Relaxed surfaces of PdCd16Te16 (R3m)

Miller indices refer to the conventional cell with roughly a = 18.6 Å, c = 11.4 Å. A slab's termination, or an adsorbate's site, needn't be the most stable one. Unless it was free, the lattice is the bulk crystal's, which may come from another functional.

A (10-11) slab (32 Cd, 2 Pd and 32 Te atoms), relaxed in r2SCAN with the first 33 atoms held:
66
Lattice="11.368 0 0 -3.7677 10.7254 0 0 0 30.7241" pbc="T T F"
Te 1.873 2.644 11.841
Cd 10.394 2.663 11.873
Te 9.478 5.347 11.882
Cd 6.637 5.352 11.904
Cd 2.85 8.036 11.904
Te 5.689 8.029 11.893
Cd -0.933 10.689 11.873
Te 1.903 10.714 11.882
Cd 2.844 4.014 14.112
Cd 6.624 1.338 14.193
Te 9.459 1.328 14.194
Te 5.68 4.012 14.219
Cd -0.933 6.693 14.193
Te 1.903 6.689 14.219
Te -1.882 9.365 14.194
Cd 6.645 9.377 14.215
Cd 10.417 2.664 16.512
Te 1.953 2.756 16.537
Te 9.474 5.337 16.505
Cd 6.626 5.355 16.537
Cd 2.856 8.026 16.537
Te 5.692 8.032 16.529
Cd -0.939 10.711 16.512
Te 1.895 10.707 16.505
Pd 0.558 0.787 17.892
Cd 6.561 1.326 18.82
Cd -0.923 6.629 18.82
Cd 6.649 9.383 18.838
Te 9.431 1.39 18.931
Cd 2.869 4.049 18.888
Te 5.71 4.032 18.873
Te 1.912 6.724 18.873
Te -1.814 9.359 18.931
Te 5.688 0.112 7.015
Te 1.936 2.732 7.016
Te -1.78 5.404 7.015
Te 5.764 8.134 6.972
Cd 3.04 0.329 7.841
Cd -0.698 2.977 7.841
Cd 6.97 5.642 7.755
Cd 3.013 8.446 7.755
Pd 4.476 6.316 8.481
Cd 2.787 3.933 9.413
Cd 6.548 9.241 9.438
Cd 6.56 1.231 9.45
Cd -1.013 6.597 9.45
Te 9.414 1.247 9.604
Te -1.944 9.295 9.604
Te 5.64 3.951 9.656
Te 1.859 6.631 9.656
Te 1.878 2.65 21.149
Te 5.687 8.026 21.126
Te 9.473 5.349 21.158
Te 1.907 10.71 21.158
Cd 10.392 2.648 21.326
Cd 6.619 5.327 21.278
Cd 2.832 8.011 21.278
Cd -0.946 10.682 21.326
Cd 6.928 1.744 22.915
Cd 3.124 4.409 22.908
Cd -0.651 7.115 22.915
Cd 6.927 9.775 22.902
Te 9.563 1.447 23.734
Te 5.777 4.148 23.692
Te 1.999 6.825 23.692
Te -1.804 9.502 23.734

A (11-23) slab (48 Cd, 3 Pd and 48 Te atoms), relaxed in r2SCAN with the first 33 atoms held:
99
Lattice="11.368 0 0 3.7677 28.3422 0 0 0 24.1888" pbc="T T F"
Te 5.641 6.09 10.715
Cd 6.603 13.168 10.742
Cd 10.364 20.265 10.728
Te 13.198 20.266 10.72
Cd 2.794 6.082 10.751
Te 9.439 13.181 10.766
Te 5.645 27.348 10.763
Cd 14.172 27.338 10.783
Te 1.877 3.55 11.642
Cd 2.812 10.64 11.645
Te 5.654 10.645 11.621
Cd 6.584 17.735 11.608
Te 13.215 24.806 11.647
Cd 10.38 24.878 11.567
Cd 10.405 3.553 11.665
Te 9.489 17.656 11.662
Pd 8.093 19.962 12.295
Cd 6.617 1.018 12.547
Te 9.457 1.02 12.534
Te 1.859 8.105 12.505
Cd 10.391 8.095 12.507
Cd 2.794 15.202 12.516
Te 5.641 15.208 12.48
Cd 6.584 22.283 12.488
Te 9.489 22.337 12.568
Cd 6.612 5.542 13.31
Cd 2.728 19.758 13.349
Te 9.447 5.578 13.411
Te 1.859 12.671 13.388
Cd 10.391 12.679 13.395
Cd 6.603 26.844 13.389
Te 9.439 26.823 13.406
Te 5.599 19.733 13.474
Te 2.218 1.999 6.953
Te 5.795 9.151 6.987
Te 9.548 16.292 6.979
Te 13.375 23.411 7.026
Cd 11.07 1.58 7.644
Cd 3.291 8.695 7.801
Cd 7.051 15.815 7.828
Cd 10.878 22.868 7.815
Te 2.04 6.243 7.999
Te 5.836 13.347 8.005
Te 9.609 20.441 8.008
Te 13.358 27.475 8.036
Pd 8.678 1.55 8.743
Cd 10.856 6.645 8.767
Cd 3.256 13.566 8.797
Cd 10.698 27.753 8.756
Te 1.94 11.043 8.921
Te 5.697 18.15 8.905
Te 9.466 25.233 8.878
Te 9.594 4.057 8.963
Cd 7.184 20.566 9.252
Cd 10.173 15.721 9.534
Cd 2.585 1.622 9.613
Cd 6.907 3.858 9.593
Cd 6.342 8.711 9.598
Cd 10.649 10.99 9.636
Cd 3.045 18.048 9.63
Cd 13.95 22.881 9.616
Cd 6.81 25.132 9.627
Te 9.299 8.584 9.91
Te 13.111 15.614 9.885
Te 5.519 22.708 9.881
Te 5.51 1.482 9.977
Te 13.059 17.214 14.146
Te 5.48 24.293 14.118
Te 5.475 3.05 14.156
Te 9.314 10.12 14.152
Cd 2.446 2.84 14.352
Cd 6.215 10.035 14.377
Cd 10.045 17.063 14.409
Cd 13.822 24.145 14.368
Cd 3.001 7.123 14.974
Cd 10.551 0.279 15.108
Cd 6.798 14.522 15.063
Cd 10.596 21.556 15.149
Te 1.989 0.302 15.36
Te 5.959 7.367 15.398
Te 9.589 14.502 15.361
Te 13.396 21.579 15.354
Cd 10.766 4.442 15.607
Cd 3.228 11.701 15.63
Cd 7.026 18.654 15.635
Cd 10.798 25.707 15.605
Cd 7.478 2.668 15.844
Cd 11.38 9.871 15.829
Cd 3.738 16.858 15.793
Cd 7.508 23.883 15.771
Pd 4.169 9.155 16.12
Te 5.866 12.142 16.241
Te 13.396 26.208 16.244
Te 2.011 4.884 16.255
Te 9.63 19.149 16.257
Te 9.743 2.329 17.119
Te 5.981 16.524 17.108
Te 9.743 23.607 17.117
Te 2.064 9.886 17.482

A (01-12) slab (32 Cd, 2 Pd and 32 Te atoms), relaxed in r2SCAN with the first 25 atoms held:
66
Lattice="11.368 0 0 0 18.5505 0 0 0 27.8641" pbc="T T F"
Cd 6.612 4.586 12.531
Cd 6.612 13.964 12.531
Cd 6.617 0 12.641
Te 9.457 0 12.628
Te 9.447 4.642 12.623
Cd 6.596 9.275 12.583
Te 9.431 9.275 12.576
Te 9.447 13.909 12.623
Cd 2.835 2.31 13.946
Cd 2.816 6.959 13.928
Cd 2.816 11.591 13.928
Cd 2.835 16.24 13.946
Te 5.671 2.327 13.967
Te 5.721 6.892 13.997
Te 5.721 11.659 13.997
Te 5.671 16.223 13.967
Pd 4.325 9.275 14.18
Te 1.886 0 15.289
Cd 10.413 0 15.313
Te 1.873 4.644 15.265
Cd 10.394 4.645 15.302
Cd 10.328 9.275 15.253
Te 1.873 13.907 15.265
Cd 10.394 13.906 15.302
Te 1.831 9.275 15.381
Te 2.214 0 6.876
Cd 11.047 0 7.646
Te 9.558 2.51 8.394
Te 9.558 16.04 8.394
Pd 8.7 0 8.782
Cd 6.935 2.192 9.244
Cd 6.935 16.358 9.244
Cd 2.583 0 9.553
Te 5.919 4.77 9.775
Te 5.919 13.78 9.775
Te 5.441 0 10.072
Cd 3.36 4.264 10.475
Cd 3.36 14.287 10.475
Te 2.021 6.841 11.048
Te 2.021 11.71 11.048
Cd 10.265 2.272 11.097
Cd 10.265 16.279 11.097
Te 1.787 2.215 11.265
Te 1.787 16.336 11.265
Cd 3.161 9.275 11.764
Cd 10.748 6.91 11.868
Cd 10.748 11.641 11.868
Cd 7.012 3.006 16.36
Cd 7.012 15.545 16.36
Te 9.447 6.966 16.571
Te 9.447 11.585 16.571
Te 9.635 2.348 16.749
Te 9.635 16.203 16.749
Cd 6.592 7.018 16.895
Cd 6.592 11.533 16.895
Cd 3.159 5.313 17.661
Cd 3.159 13.238 17.661
Te 5.784 4.655 18.193
Te 5.717 9.275 18.22
Te 5.784 13.895 18.193
Cd 2.924 9.275 18.335
Cd 10.709 7.565 19.079
Cd 10.709 10.986 19.079
Te 1.974 6.91 19.548
Te 1.974 11.64 19.548
Te 9.227 9.275 20.556

A (01-12) slab (32 Cd, 2 Pd and 32 Te atoms), relaxed in r2SCAN with the first 25 atoms held:
66
Lattice="11.368 0 0 0 18.5505 0 0 0 27.8641" pbc="T T F"
Cd 6.612 4.586 12.531
Cd 6.612 13.964 12.531
Cd 6.617 0 12.641
Te 9.457 0 12.628
Te 9.447 4.642 12.623
Cd 6.596 9.275 12.583
Te 9.431 9.275 12.576
Te 9.447 13.909 12.623
Cd 2.835 2.31 13.946
Cd 2.816 6.959 13.928
Cd 2.816 11.591 13.928
Cd 2.835 16.24 13.946
Te 5.671 2.327 13.967
Te 5.721 6.892 13.997
Te 5.721 11.659 13.997
Te 5.671 16.223 13.967
Pd 4.325 9.275 14.18
Te 1.886 0 15.289
Cd 10.413 0 15.313
Te 1.873 4.644 15.265
Cd 10.394 4.645 15.302
Cd 10.328 9.275 15.253
Te 1.873 13.907 15.265
Cd 10.394 13.906 15.302
Te 1.831 9.275 15.381
Te 2.154 0 6.919
Cd 10.992 0 7.701
Te 9.532 2.497 8.43
Te 9.532 16.053 8.43
Pd 8.622 0 8.803
Cd 6.897 2.234 9.274
Cd 6.897 16.316 9.274
Cd 2.585 0 9.606
Te 5.876 4.788 9.793
Te 5.876 13.763 9.793
Te 5.445 0 10.065
Cd 3.277 4.416 10.525
Cd 3.277 14.134 10.525
Cd 10.294 2.283 11.132
Te 2.058 6.959 11.08
Te 2.058 11.591 11.08
Cd 10.294 16.268 11.132
Te 1.806 2.245 11.257
Te 1.806 16.306 11.257
Cd 3.755 9.275 11.518
Cd 10.775 6.915 11.873
Cd 10.775 11.636 11.873
Cd 6.999 3.006 16.368
Cd 6.999 15.544 16.368
Te 9.414 6.961 16.546
Te 9.414 11.59 16.546
Te 9.627 2.351 16.751
Cd 6.541 6.996 16.841
Cd 6.541 11.555 16.841
Te 9.627 16.2 16.751
Cd 3.143 5.304 17.667
Cd 3.143 13.246 17.667
Te 5.769 4.654 18.211
Te 5.735 9.275 18.208
Te 5.769 13.897 18.211
Cd 2.91 9.275 18.261
Cd 10.709 7.545 19.003
Cd 10.709 11.005 19.003
Te 1.962 6.931 19.546
Te 1.962 11.619 19.546
Te 9.136 9.275 20.411
